Relaxed structures from a DFT study of these cases, among others:
- the reaction Al* + F* + CH4(g) → Al(CH3)* + HF(g) at the added Al atom (originally bonded to 5 F) on α-AlF3(01-12) with one added AlF3 unit
- the etch reaction AlF3(s) + CH4(g) → AlF2(CH3)(g) + HF(g) of bulk AlF3 (R-3c)
- gaseous AlF2(CH3)
- the reaction Al* + F* + Al(CH3)3(g) → Al(CH3)* + AlF(CH3)2(g) at the added Al atom (originally bonded to 5 F) on α-AlF3(01-12) with one added AlF3 unit
- the reaction Al* + 3 F* + Al(CH3)3(g) → AlF2(CH3)(g) + AlF(CH3)2(g) at the added Al atom (originally bonded to 5 F) on α-AlF3(01-12) with one added AlF3 unit
- the added Al atom (originally bonded to 5 F) carrying 1 CH3 (the surface has 1 F fewer) on α-AlF3(01-12) with one added AlF3 unit
- the reaction Al* + 3 F* + CH4(g) → AlF2(CH3)(g) + HF(g) at the added Al atom (originally bonded to 5 F) on α-AlF3(01-12) with one added AlF3 unit
- the reaction Al(CH3)* + 2 F* → AlF2(CH3)(g) at the added Al atom (originally bonded to 5 F) on α-AlF3(01-12) with one added AlF3 unit

They can include metastable forms and reference structures, such as a clean host or a free molecule. Learned potentials proposed many of the starting structures, and made any amorphous part.

A slab (Al49CF146H3), relaxed in r2SCAN+rVV10 with the first 56 atoms held:
199
Lattice="13.872 0 0 0.5614 13.8607 0 0 0 32.5" pbc="T T F"
F 6.68 0.451 6
F 13.616 0.451 6.001
F 3.353 3.916 6
F 10.285 3.914 6.001
F 6.958 7.379 6.001
F 13.898 7.383 6
F 3.633 10.847 6
F 10.57 10.849 6.001
F 1.965 0.369 7.363
F 8.901 0.369 7.363
F 3.991 1.794 7.396
F 10.927 1.794 7.397
F 5.574 3.834 7.363
F 12.509 3.834 7.362
F 0.663 5.26 7.395
F 7.6 5.259 7.396
F 2.246 7.3 7.363
F 9.181 7.299 7.362
F 4.272 8.725 7.396
F 11.207 8.725 7.395
F 5.854 10.765 7.363
F 12.791 10.765 7.363
F 0.944 12.19 7.396
F 7.88 12.19 7.396
Al 0.153 0.141 7.579
Al 7.089 0.141 7.579
Al 3.762 3.606 7.579
Al 10.697 3.606 7.58
Al 0.434 7.072 7.579
Al 7.37 7.071 7.579
Al 4.042 10.536 7.579
Al 10.978 10.537 7.579
Al 3.605 0.18 7.966
Al 10.541 0.18 7.967
Al 0.277 3.646 7.966
Al 7.214 3.645 7.967
Al 3.886 7.111 7.966
Al 10.822 7.111 7.965
Al 0.559 10.576 7.966
Al 7.494 10.576 7.966
F 6.93 1.913 8.076
F 13.866 1.913 8.076
F 2.002 3.298 8.083
F 8.938 3.297 8.086
F 3.603 5.378 8.076
F 10.539 5.378 8.075
F 5.611 6.763 8.085
F 12.546 6.763 8.082
F 7.211 8.843 8.075
F 14.147 8.843 8.077
F 2.283 10.227 8.084
F 9.219 10.228 8.083
F 3.883 12.308 8.076
F 10.819 12.308 8.077
F 5.891 13.693 8.084
F 12.827 13.693 8.084
F 11.034 3.353 9.427
F 0.812 6.846 9.406
F 7.741 6.805 9.428
F 4.417 10.25 9.418
F 11.349 10.275 9.43
F 8.044 13.734 9.424
F 4.089 3.347 9.458
F 1.082 13.783 9.461
F 3.295 0.619 9.603
F 10.252 0.602 9.624
F 13.891 4.014 9.612
F 6.957 4.062 9.626
F 3.563 7.528 9.613
F 10.497 7.538 9.612
F 7.181 10.992 9.619
F 14.118 10.951 9.625
F 5.479 0.589 10.847
F 4.565 12.383 10.83
F 12.409 0.613 10.94
F 7.657 2.008 10.911
F 4.264 5.463 10.88
F 11.199 5.492 10.896
F 5.721 7.515 10.872
F 12.652 7.59 10.887
F 7.867 8.94 10.902
F 2.403 10.965 10.89
F 9.338 10.998 10.893
F 11.503 12.413 10.893
F 9.075 4.091 10.991
F 0.946 8.934 10.967
Al 7.226 0.273 11.143
F 0.689 2.021 11.096
F 2.124 4.053 11.091
Al 0.53 7.213 11.13
Al 7.467 7.196 11.146
Al 4.155 10.653 11.133
Al 11.093 10.679 11.149
Al 0.286 0.253 11.224
Al 3.908 3.72 11.215
Al 10.813 3.742 11.159
Al 3.763 0.253 11.304
Al 4.005 7.186 11.344
Al 10.94 7.226 11.346
Al 10.692 0.284 11.369
Al 7.36 3.733 11.387
Al 0.371 3.775 11.353
F 13.94 5.541 11.432
Al 0.688 10.663 11.38
Al 7.625 10.671 11.359
F 12.508 3.367 11.504
F 3.516 2.001 11.642
F 10.404 2.045 11.634
F 5.639 3.346 11.552
F 7.079 5.498 11.628
F 2.246 6.86 11.594
F 9.186 6.888 11.611
F 3.768 8.955 11.612
F 10.675 8.987 11.617
F 5.87 10.347 11.618
F 12.802 10.336 11.633
F 7.381 12.436 11.621
F 14.305 12.398 11.58
F 2.588 13.763 11.585
F 9.498 13.797 11.62
F 6.901 0.732 12.889
F 3.859 4.184 12.945
F 10.699 4.203 12.944
F 14.091 7.491 12.926
F 7.136 7.645 12.888
F 3.844 11.126 12.875
F 10.789 11.155 12.891
F 13.89 0.488 12.974
F 4.794 13.74 12.989
F 11.072 0.006 13.09
F 7.687 3.489 13.135
F 0.364 3.931 13.114
F 4.394 6.922 13.058
F 11.318 6.963 13.064
F 1.065 10.417 13.117
F 8.001 10.394 13.086
F 2.202 0.629 14.232
F 4.328 2.035 14.297
F 2.333 7.482 14.341
F 9.065 0.62 14.42
F 11.237 2.163 14.397
F 9.272 7.587 14.371
F 4.502 9.036 14.392
F 11.445 9.093 14.402
F 5.981 10.997 14.44
F 8.138 12.525 14.423
Al 7.326 0.402 14.534
F 2.221 3.431 14.467
F 7.838 5.601 14.52
Al 7.532 7.334 14.542
Al 4.241 10.77 14.52
Al 11.186 10.833 14.543
F 12.935 11.027 14.488
Al 10.924 3.88 14.633
Al 0.607 7.316 14.604
F 1.281 12.501 14.584
Al 3.916 0.336 14.723
Al 0.45 0.392 14.733
F 13.927 2.126 14.672
Al 3.973 3.774 14.706
F 5.726 4.048 14.669
Al 10.853 0.409 14.919
Al 0.536 3.796 14.905
Al 4.094 7.271 14.88
Al 11.017 7.362 14.886
Al 7.754 10.776 14.925
Al 7.484 3.837 15.017
F 0.864 5.589 15.023
Al 0.83 10.784 14.982
F 5.673 0.064 15.117
F 9.295 3.52 15.118
F 12.622 4.121 15.147
F 3.746 5.5 15.098
F 10.693 5.569 15.094
F 5.9 7.008 15.112
F 12.812 7.048 15.103
F 2.64 10.454 15.147
F 9.554 10.492 15.113
F 4.132 12.451 15.111
F 12.616 0.071 15.154
F 7.198 2.017 15.194
F 0.526 8.962 15.159
F 7.426 8.978 15.158
F 11.057 12.47 15.161
F 1.07 0.802 16.4
F 3.512 0.822 16.38
F 3.593 3.252 16.405
F 3.745 7.721 16.446
F 10.528 0.876 16.485
F 10.714 7.772 16.471
F 7.458 11.21 16.504
F 1.038 3.374 16.573
F 7.344 4.207 16.632
F 0.529 11.098 16.586
Al 2.304 2.053 17.063
C 2.341 1.98 18.972
H 2.522 0.961 19.323
H 1.395 2.308 19.408
H 3.129 2.612 19.388

A slab (Al49CF146H3), relaxed in r2SCAN+rVV10 with the first 56 atoms held:
199
Lattice="13.872 0 0 0.5614 13.8607 0 0 0 32.5" pbc="T T F"
F 6.68 0.451 6
F 13.616 0.451 6.001
F 3.353 3.916 6
F 10.285 3.914 6.001
F 6.958 7.379 6.001
F 13.898 7.383 6
F 3.633 10.847 6
F 10.57 10.849 6.001
F 1.965 0.369 7.363
F 8.901 0.369 7.363
F 3.991 1.794 7.396
F 10.927 1.794 7.397
F 5.574 3.834 7.363
F 12.509 3.834 7.362
F 0.663 5.26 7.395
F 7.6 5.259 7.396
F 2.246 7.3 7.363
F 9.181 7.299 7.362
F 4.272 8.725 7.396
F 11.207 8.725 7.395
F 5.854 10.765 7.363
F 12.791 10.765 7.363
F 0.944 12.19 7.396
F 7.88 12.19 7.396
Al 0.153 0.141 7.579
Al 7.089 0.141 7.579
Al 3.762 3.606 7.579
Al 10.697 3.606 7.58
Al 0.434 7.072 7.579
Al 7.37 7.071 7.579
Al 4.042 10.536 7.579
Al 10.978 10.537 7.579
Al 3.605 0.18 7.966
Al 10.541 0.18 7.967
Al 0.277 3.646 7.966
Al 7.214 3.645 7.967
Al 3.886 7.111 7.966
Al 10.822 7.111 7.965
Al 0.559 10.576 7.966
Al 7.494 10.576 7.966
F 6.93 1.913 8.076
F 13.866 1.913 8.076
F 2.002 3.298 8.083
F 8.938 3.297 8.086
F 3.603 5.378 8.076
F 10.539 5.378 8.075
F 5.611 6.763 8.085
F 12.546 6.763 8.082
F 7.211 8.843 8.075
F 14.147 8.843 8.077
F 2.283 10.227 8.084
F 9.219 10.228 8.083
F 3.883 12.308 8.076
F 10.819 12.308 8.077
F 5.891 13.693 8.084
F 12.827 13.693 8.084
F 4.142 3.338 9.422
F 11.074 3.343 9.425
F 0.811 6.801 9.419
F 7.746 6.806 9.426
F 4.423 10.265 9.421
F 11.351 10.27 9.423
F 8.037 13.734 9.419
F 1.078 13.756 9.459
F 3.285 0.617 9.604
F 10.245 0.605 9.62
F 6.898 4.07 9.615
F 13.838 4.053 9.618
F 3.574 7.529 9.617
F 10.507 7.532 9.615
F 7.182 10.999 9.616
F 14.118 10.996 9.614
F 5.466 0.605 10.84
F 12.401 0.602 10.943
F 0.672 2.011 10.938
F 7.604 2.018 10.887
F 2.131 4.061 10.874
F 9.062 4.067 10.876
F 4.275 5.476 10.892
F 11.208 5.483 10.886
F 5.736 7.524 10.883
F 12.67 7.53 10.878
F 0.948 8.939 10.867
F 7.882 8.948 10.888
F 2.415 10.986 10.873
F 9.341 10.995 10.883
F 4.571 12.409 10.87
F 11.491 12.413 10.885
Al 7.212 0.278 11.134
Al 3.879 3.739 11.136
Al 10.815 3.743 11.143
Al 0.55 7.206 11.136
Al 7.488 7.209 11.142
Al 4.162 10.668 11.136
Al 11.098 10.674 11.141
Al 0.282 0.27 11.22
Al 3.753 0.281 11.311
Al 7.352 3.748 11.349
Al 0.698 10.666 11.349
Al 10.683 0.282 11.362
Al 0.413 3.744 11.356
Al 4.021 7.208 11.353
Al 10.958 7.212 11.353
Al 7.63 10.678 11.354
F 3.503 2.039 11.61
F 10.42 2.047 11.615
F 5.598 3.42 11.611
F 12.529 3.428 11.618
F 7.1 5.509 11.618
F 14.032 5.511 11.6
F 2.268 6.883 11.611
F 9.203 6.887 11.614
F 3.775 8.968 11.613
F 10.704 8.974 11.613
F 5.878 10.349 11.609
F 12.812 10.343 11.605
F 7.376 12.444 11.612
F 14.324 12.418 11.623
F 2.585 13.796 11.613
F 9.482 13.819 11.608
F 6.888 0.74 12.879
F 3.569 4.176 12.884
F 10.493 4.209 12.879
F 7.181 7.675 12.881
F 14.117 7.668 12.874
F 3.866 11.126 12.872
F 10.781 11.134 12.874
F 4.229 0.046 13.02
F 0.036 0.68 12.967
F 11.033 0.006 13.079
F 0.818 3.524 13.069
F 7.739 3.475 13.071
F 4.407 6.926 13.073
F 11.344 6.942 13.074
F 1.094 10.351 13.055
F 7.996 10.413 13.081
F 2.196 0.695 14.31
F 1.251 12.491 14.319
F 9.043 0.627 14.438
F 11.186 2.153 14.423
F 5.716 4.105 14.39
F 12.646 4.129 14.408
F 0.939 5.623 14.431
F 7.868 5.612 14.422
F 2.398 7.572 14.421
F 9.33 7.568 14.424
F 4.544 9.066 14.389
F 11.474 9.075 14.424
F 12.939 11.026 14.376
F 8.112 12.545 14.42
Al 7.309 0.42 14.527
Al 3.976 3.908 14.537
Al 10.908 3.885 14.527
Al 0.651 7.359 14.528
Al 7.589 7.351 14.53
Al 4.247 10.796 14.532
Al 11.202 10.815 14.522
F 5.99 11.02 14.479
F 4.278 2.152 14.572
Al 0.436 0.367 14.71
Al 3.892 0.386 14.784
Al 10.831 0.393 14.92
Al 0.534 3.872 14.902
Al 7.482 3.869 14.905
Al 4.16 7.34 14.912
Al 11.096 7.33 14.919
Al 0.834 10.807 14.888
Al 7.769 10.79 14.932
F 4.122 12.494 15.006
F 5.658 0.119 15.134
F 12.593 0.073 15.069
F 0.236 2.107 15.062
F 7.167 2.065 15.124
F 2.357 3.573 15.116
F 9.275 3.566 15.107
F 3.858 5.541 15.147
F 10.775 5.531 15.134
F 5.961 7.025 15.095
F 12.894 7.027 15.097
F 0.524 9 15.132
F 7.462 8.992 15.146
F 2.635 10.479 15.106
F 9.565 10.49 15.085
F 11.064 12.449 15.141
F 0.95 0.074 16.414
F 3.492 0.645 16.503
F 10.519 0.815 16.499
F 0.257 4.282 16.493
F 7.147 4.267 16.485
F 10.807 7.739 16.503
F 3.884 7.761 16.494
F 0.5 11.232 16.46
F 7.507 11.222 16.516
F 3.304 12.135 17.51
Al 2.819 13.714 17.595
H 1.672 1.899 18.961
C 1.998 0.88 19.187
H 1.24 0.434 19.833
H 2.917 0.951 19.774

A slab (Al49CF146H3), relaxed in r2SCAN+rVV10 with the first 56 atoms held:
199
Lattice="13.872 0 0 0.5614 13.8607 0 0 0 32.5" pbc="T T F"
F 6.68 0.451 6
F 13.616 0.451 6.001
F 3.353 3.916 6
F 10.285 3.914 6.001
F 6.958 7.379 6.001
F 13.898 7.383 6
F 3.633 10.847 6
F 10.57 10.849 6.001
F 1.965 0.369 7.363
F 8.901 0.369 7.363
F 3.991 1.794 7.396
F 10.927 1.794 7.397
F 5.574 3.834 7.363
F 12.509 3.834 7.362
F 0.663 5.26 7.395
F 7.6 5.259 7.396
F 2.246 7.3 7.363
F 9.181 7.299 7.362
F 4.272 8.725 7.396
F 11.207 8.725 7.395
F 5.854 10.765 7.363
F 12.791 10.765 7.363
F 0.944 12.19 7.396
F 7.88 12.19 7.396
Al 0.153 0.141 7.579
Al 7.089 0.141 7.579
Al 3.762 3.606 7.579
Al 10.697 3.606 7.58
Al 0.434 7.072 7.579
Al 7.37 7.071 7.579
Al 4.042 10.536 7.579
Al 10.978 10.537 7.579
Al 3.605 0.18 7.966
Al 10.541 0.18 7.967
Al 0.277 3.646 7.966
Al 7.214 3.645 7.967
Al 3.886 7.111 7.966
Al 10.822 7.111 7.965
Al 0.559 10.576 7.966
Al 7.494 10.576 7.966
F 6.93 1.913 8.076
F 13.866 1.913 8.076
F 2.002 3.298 8.083
F 8.938 3.297 8.086
F 3.603 5.378 8.076
F 10.539 5.378 8.075
F 5.611 6.763 8.085
F 12.546 6.763 8.082
F 7.211 8.843 8.075
F 14.147 8.843 8.077
F 2.283 10.227 8.084
F 9.219 10.228 8.083
F 3.883 12.308 8.076
F 10.819 12.308 8.077
F 5.891 13.693 8.084
F 12.827 13.693 8.084
F 4.141 3.337 9.425
F 11.073 3.342 9.424
F 0.812 6.803 9.419
F 7.746 6.806 9.424
F 4.426 10.262 9.417
F 11.353 10.271 9.424
F 8.035 13.734 9.42
F 1.079 13.755 9.459
F 3.288 0.617 9.606
F 10.246 0.603 9.62
F 6.895 4.069 9.615
F 13.84 4.054 9.617
F 3.574 7.53 9.616
F 10.505 7.535 9.614
F 7.182 11 9.615
F 14.116 10.997 9.615
F 5.465 0.601 10.851
F 12.403 0.602 10.945
F 0.671 2.01 10.936
F 7.603 2.017 10.887
F 2.133 4.058 10.875
F 9.058 4.065 10.87
F 4.272 5.475 10.893
F 11.205 5.485 10.882
F 5.735 7.525 10.88
F 12.669 7.532 10.874
F 0.95 8.942 10.867
F 7.881 8.948 10.885
F 2.415 10.985 10.868
F 9.345 10.996 10.883
F 4.573 12.408 10.858
F 11.493 12.413 10.887
Al 7.213 0.277 11.135
Al 3.878 3.736 11.142
Al 10.813 3.744 11.142
Al 0.549 7.208 11.135
Al 7.488 7.208 11.141
Al 4.163 10.669 11.127
Al 11.1 10.674 11.143
Al 0.283 0.27 11.221
Al 3.752 0.276 11.316
Al 7.35 3.747 11.349
Al 0.698 10.668 11.349
Al 10.684 0.283 11.362
Al 0.413 3.745 11.356
Al 4.02 7.206 11.351
Al 10.958 7.213 11.351
Al 7.633 10.677 11.351
F 3.507 2.032 11.621
F 10.419 2.048 11.614
F 5.597 3.419 11.611
F 12.527 3.429 11.613
F 7.099 5.509 11.616
F 14.032 5.514 11.597
F 2.268 6.887 11.61
F 9.203 6.889 11.612
F 3.779 8.972 11.614
F 10.705 8.975 11.613
F 12.814 10.343 11.61
F 5.879 10.352 11.611
F 7.379 12.441 11.614
F 14.325 12.418 11.624
F 2.585 13.792 11.613
F 9.483 13.819 11.609
F 6.888 0.737 12.881
F 3.575 4.172 12.892
F 10.479 4.213 12.872
F 7.179 7.674 12.877
F 14.115 7.679 12.869
F 10.791 11.137 12.88
F 3.858 11.151 12.859
F 4.215 0.012 13.033
F 0.043 0.674 12.971
F 11.037 0.009 13.079
F 0.825 3.52 13.06
F 7.731 3.473 13.072
F 4.41 6.919 13.068
F 11.344 6.941 13.07
F 1.093 10.362 13.06
F 8.015 10.411 13.075
F 2.2 0.674 14.332
F 12.641 4.139 14.347
F 1.251 12.493 14.349
F 9.046 0.634 14.43
F 11.188 2.158 14.422
F 5.708 4.092 14.409
F 0.945 5.63 14.394
F 7.862 5.609 14.416
F 2.403 7.576 14.414
F 9.329 7.562 14.42
F 4.564 9.063 14.354
F 11.473 9.078 14.408
F 6.002 11.029 14.428
F 12.945 11.027 14.429
F 8.127 12.545 14.427
Al 7.314 0.42 14.526
Al 10.911 3.892 14.518
Al 7.589 7.347 14.525
Al 0.654 7.357 14.52
Al 4.265 10.787 14.497
Al 11.202 10.816 14.53
F 4.262 2.141 14.572
Al 3.964 3.902 14.552
Al 0.431 0.378 14.718
Al 3.895 0.365 14.799
Al 10.83 0.401 14.919
Al 0.523 3.885 14.894
Al 7.482 3.866 14.909
Al 4.163 7.339 14.903
Al 11.099 7.332 14.914
Al 0.847 10.802 14.897
Al 7.772 10.788 14.92
F 0.222 2.123 15.046
F 5.663 0.108 15.127
F 12.59 0.074 15.072
F 7.168 2.061 15.13
F 2.34 3.586 15.115
F 9.277 3.57 15.098
F 10.782 5.534 15.137
F 5.962 7.025 15.095
F 12.897 7.033 15.091
F 0.534 8.997 15.129
F 7.461 8.993 15.133
F 2.661 10.466 15.097
F 9.566 10.491 15.099
F 4.135 12.458 15.086
F 11.058 12.455 15.139
F 3.858 5.545 15.151
F 0.941 0.134 16.427
F 14.045 4.35 16.45
F 3.54 0.626 16.517
F 10.518 0.824 16.498
F 7.162 4.268 16.49
F 3.892 7.805 16.475
F 10.805 7.763 16.492
F 0.586 11.2 16.491
F 7.464 11.209 16.499
Al 2.128 0.617 17.661
F 1.926 2.241 17.851
H 2.923 12.139 18.573
C 2.881 13.138 19.013
H 3.778 13.274 19.62
H 2.026 13.145 19.692
